Relaxed structures from a DFT study of these cases:
- bulk tetragonal (P4mm) BaTiO3; stress-free
- bulk bcc Cr; stress-free
- a shorted capacitor of tetragonal (P4mm) BaTiO3 (001) between Cr(001) electrodes; 16 cation planes thick, ending in TiO2 below and BaO above, bcc Cr strained to fit the film, single domain

They can include metastable forms, forms that only their symmetry keeps from distorting, and reference structures, such as a clean host or a free molecule. Many lattices were held, and may come from another functional. Learned potentials proposed many of the starting structures, and made any amorphous part.

A periodic stack of film and electrode (8 Ba, 14 Cr, 24 O and 8 Ti atoms), relaxed in r2SCAN+rVV10 with its third lattice vector free:
54
Lattice="3.9652 0 0 0 3.9652 0 0 1.9826 43.2363" pbc="T T T"
Ti 1.983 1.983 1.836
O 0 1.983 1.954
O 1.983 3.965 1.954
Ba 0 3.965 3.917
O 1.983 1.983 4.029
Ti 1.983 1.983 5.874
O 0 1.983 6.008
O 1.983 3.965 6.009
Ba 0 3.965 7.965
O 1.983 1.983 8.085
Ti 1.983 1.983 9.923
O 0 1.983 10.066
O 1.983 3.965 10.066
Ba 0 3.965 12.02
O 1.983 1.983 12.15
Ti 1.983 1.983 13.981
O 0 1.983 14.133
O 1.983 3.965 14.133
Ba 0 3.965 16.078
O 1.983 1.983 16.218
Ti 1.983 1.983 18.039
O 0 1.983 18.209
O 1.983 3.965 18.21
Ba 0 3.965 20.142
O 1.983 1.983 20.306
Ti 1.983 1.983 22.112
O 0 1.983 22.317
O 1.983 3.965 22.317
Ba 0 3.965 24.221
O 1.983 1.983 24.442
Ti 1.983 1.983 26.221
O 0 1.983 26.486
O 1.983 3.965 26.487
Ba 0 3.965 28.316
O 1.983 1.983 28.93
Cr 1.983 1.983 30.679
Cr 0 3.965 31.079
Cr 0 1.983 32.237
Cr 1.983 3.965 32.231
Cr 1.983 1.983 33.689
Cr 0 3.965 33.721
Cr 0 1.983 35.099
Cr 1.983 3.965 35.097
Cr 1.983 1.983 36.494
Cr 0 3.965 36.512
Cr 0 1.983 37.954
Cr 1.983 3.965 37.965
Cr 1.983 1.983 39.276
Cr 0 3.965 39.28
Ti 1.983 3.965 41.078
O 1.983 1.983 41.158
O 0 3.965 41.157
Ba 0 1.983 43.118
O 1.983 3.965 43.216

A periodic stack of film and electrode (8 Ba, 14 Cr, 24 O and 8 Ti atoms), relaxed in r2SCAN+rVV10 with its third lattice vector free:
54
Lattice="3.9652 0 0 0 3.9652 0 0 1.9826 43.2514" pbc="T T T"
O 0 1.983 1.724
O 1.983 3.965 1.724
Ti 1.983 1.983 1.989
O 1.983 1.983 3.77
Ba 0 3.965 3.985
O 0 1.983 5.893
O 1.983 3.965 5.892
Ti 1.983 1.983 6.093
O 1.983 1.983 7.902
Ba 0 3.965 8.061
O 0 1.983 9.998
O 1.983 3.965 9.997
Ti 1.983 1.983 10.165
O 1.983 1.983 11.987
Ba 0 3.965 12.13
O 0 1.983 14.074
O 1.983 3.965 14.074
Ti 1.983 1.983 14.228
O 1.983 1.983 16.056
Ba 0 3.965 16.193
O 0 1.983 18.144
O 1.983 3.965 18.144
Ti 1.983 1.983 18.292
O 1.983 1.983 20.126
Ba 0 3.965 20.252
O 0 1.983 22.206
O 1.983 3.965 22.205
Ti 1.983 1.983 22.345
O 1.983 1.983 24.186
Ba 0 3.965 24.301
O 0 1.983 26.262
O 1.983 3.965 26.261
Ti 1.983 1.983 26.382
O 1.983 1.983 28.236
Ba 0 3.965 28.336
O 0 1.983 30.296
O 1.983 3.965 30.295
Ti 1.983 1.983 30.377
Cr 0 1.983 32.173
Cr 1.983 3.965 32.177
Cr 1.983 1.983 33.487
Cr 0 3.965 33.5
Cr 0 1.983 34.941
Cr 1.983 3.965 34.96
Cr 1.983 1.983 36.356
Cr 0 3.965 36.355
Cr 0 1.983 37.733
Cr 1.983 3.965 37.766
Cr 1.983 1.983 39.224
Cr 0 3.965 39.218
Cr 0 1.983 40.376
Cr 1.983 3.965 40.778
O 1.983 3.965 42.526
Ba 0 1.983 43.141
